Relaxed crystal structures

Ca2LaInTe4 (I4/mmm), relaxed in r2SCAN:
{"group": "I4/mmm", "cell": {"a": 6.493, "c": 13.086}, "sites": [["In", "2a", 0, 0, 0], ["La", "2b", 0, 0, 0.5], ["Ca", "4d", 0, 0.5, 0.25], ["Te", "4c", 0, 0.5, 0], ["Te", "4e", 0, 0, 0.2554]]}

Ca2LaInTe4 (Cmmm), relaxed in r2SCAN:
{"group": "Cmmm", "cell": {"a": 9.333, "b": 13.099, "c": 4.577}, "sites": [["In", "2a", 0, 0, 0], ["La", "2b", 0.5, 0, 0], ["Ca", "4f", 0.25, 0.25, 0.5], ["Te", "4h", 0.2586, 0, 0.5], ["Te", "4i", 0, 0.2538, 0]]}

Ca2LuInTe4 (Cmmm), relaxed in r2SCAN:
{"group": "Cmmm", "cell": {"a": 9.232, "b": 12.826, "c": 4.436}, "sites": [["In", "2a", 0, 0, 0], ["Lu", "2b", 0.5, 0, 0], ["Ca", "4f", 0.25, 0.25, 0.5], ["Te", "4h", 0.2727, 0, 0.5], ["Te", "4i", 0, 0.2619, 0]]}

LiCa2In (Fm-3m), relaxed in r2SCAN:
{"group": "Fm-3m", "cell": {"a": 7.719}, "sites": [["In", "4a", 0, 0, 0], ["Li", "4b", 0.5, 0.5, 0.5], ["Ca", "8c", 0.25, 0.25, 0.25]]}

Ca2LuInSe4 (Cmmm), relaxed in r2SCAN:
{"group": "Cmmm", "cell": {"a": 8.674, "b": 12.002, "c": 4.136}, "sites": [["In", "2a", 0, 0, 0], ["Lu", "2b", 0.5, 0, 0], ["Ca", "4f", 0.25, 0.25, 0.5], ["Se", "4h", 0.2787, 0, 0.5], ["Se", "4i", 0, 0.2646, 0]]}

LuInSe2 (R-3m), relaxed in r2SCAN:
{"group": "R-3m", "cell": {"a": 4.05, "c": 23.221}, "sites": [["In", "3a", 0, 0, 0], ["Lu", "3b", 0, 0, 0.5], ["Se", "6c", 0, 0, 0.2344]]}

SrCaLuInTe4 (P2/m), relaxed in r2SCAN:
{"group": "P2/m", "cell": {"a": 8.119, "b": 4.493, "c": 7.9, "beta": 108.46}, "sites": [["In", "1a", 0, 0, 0], ["Lu", "1g", 0.5, 0, 0.5], ["Ca", "1e", 0.5, 0.5, 0], ["Sr", "1f", 0, 0.5, 0.5], ["Te", "2n", 0.2803, 0.5, 0.2711], ["Te", "2m", 0.2726, 0, 0.7449]]}

SrCaScInTe4 (P2/m), relaxed in r2SCAN:
{"group": "P2/m", "cell": {"a": 8.057, "b": 4.439, "c": 7.837, "beta": 108.34}, "sites": [["In", "1a", 0, 0, 0], ["Sc", "1g", 0.5, 0, 0.5], ["Ca", "1e", 0.5, 0.5, 0], ["Sr", "1f", 0, 0.5, 0.5], ["Te", "2n", 0.2855, 0.5, 0.2765], ["Te", "2m", 0.2758, 0, 0.7416]]}

Ca2Y3In3Te8 (R-3m), relaxed in r2SCAN:
{"group": "R-3m", "cell": {"a": 8.96, "c": 23.26}, "sites": [["Ca", "3a", 0, 0, 0], ["Ca", "3b", 0, 0, 0.5], ["In", "9e", 0.5, 0, 0], ["Y", "9d", 0.5, 0, 0.5], ["Te", "6c", 0, 0, 0.2406], ["Te", "18h", 0.5058, 0.4942, 0.2434]]}

RbCa2Y3In2Te8 (C2/m), relaxed in r2SCAN:
{"group": "C2/m", "cell": {"a": 15.586, "b": 9.047, "c": 9.391, "beta": 123.31}, "sites": [["Ca", "2a", 0, 0, 0], ["Rb", "2b", 0, 0.5, 0], ["Y", "2c", 0, 0, 0.5], ["Ca", "2d", 0, 0.5, 0.5], ["In", "4e", 0.25, 0.25, 0], ["Y", "4f", 0.25, 0.25, 0.5], ["Te", "4i", 0.2358, 0, 0.7148], ["Te", "4i", 0.7489, 0, 0.7286], ["Te", "8j", 0.9892, 0.7629, 0.7245]]}

CaYInTe3 (P3m1), relaxed in r2SCAN:
{"group": "P3m1", "cell": {"a": 4.448, "c": 11.978}, "sites": [["In", "1a", 0, 0, 0], ["Te", "1c", "2/3", "1/3", 0.227], ["Y", "1b", "1/3", "2/3", 0.3628], ["Te", "1a", 0, 0, 0.5193], ["Ca", "1c", "2/3", "1/3", 0.6883], ["Te", "1b", "1/3", "2/3", 0.8331]]}

BaCaYInTe4 (P2/m), relaxed in r2SCAN:
{"group": "P2/m", "cell": {"a": 8.405, "b": 4.589, "c": 7.92, "beta": 108.53}, "sites": [["In", "1a", 0, 0, 0], ["Y", "1g", 0.5, 0, 0.5], ["Ca", "1e", 0.5, 0.5, 0], ["Ba", "1f", 0, 0.5, 0.5], ["Te", "2n", 0.2835, 0.5, 0.2653], ["Te", "2m", 0.2814, 0, 0.7539]]}

SrCaYInTe4 (P2/m), relaxed in r2SCAN:
{"group": "P2/m", "cell": {"a": 8.147, "b": 4.529, "c": 7.938, "beta": 108.63}, "sites": [["In", "1a", 0, 0, 0], ["Y", "1g", 0.5, 0, 0.5], ["Ca", "1e", 0.5, 0.5, 0], ["Sr", "1f", 0, 0.5, 0.5], ["Te", "2n", 0.2757, 0.5, 0.2664], ["Te", "2m", 0.27, 0, 0.7475]]}

SrCaYInTe4 (P2/m), relaxed in HSEsol:
{"group": "P2/m", "cell": {"a": 8.049, "b": 4.47, "c": 7.839, "beta": 108.61}, "sites": [["In", "1a", 0, 0, 0], ["Y", "1g", 0.5, 0, 0.5], ["Ca", "1e", 0.5, 0.5, 0], ["Sr", "1f", 0, 0.5, 0.5], ["Te", "2n", 0.2748, 0.5, 0.2659], ["Te", "2m", 0.2697, 0, 0.7475]]}
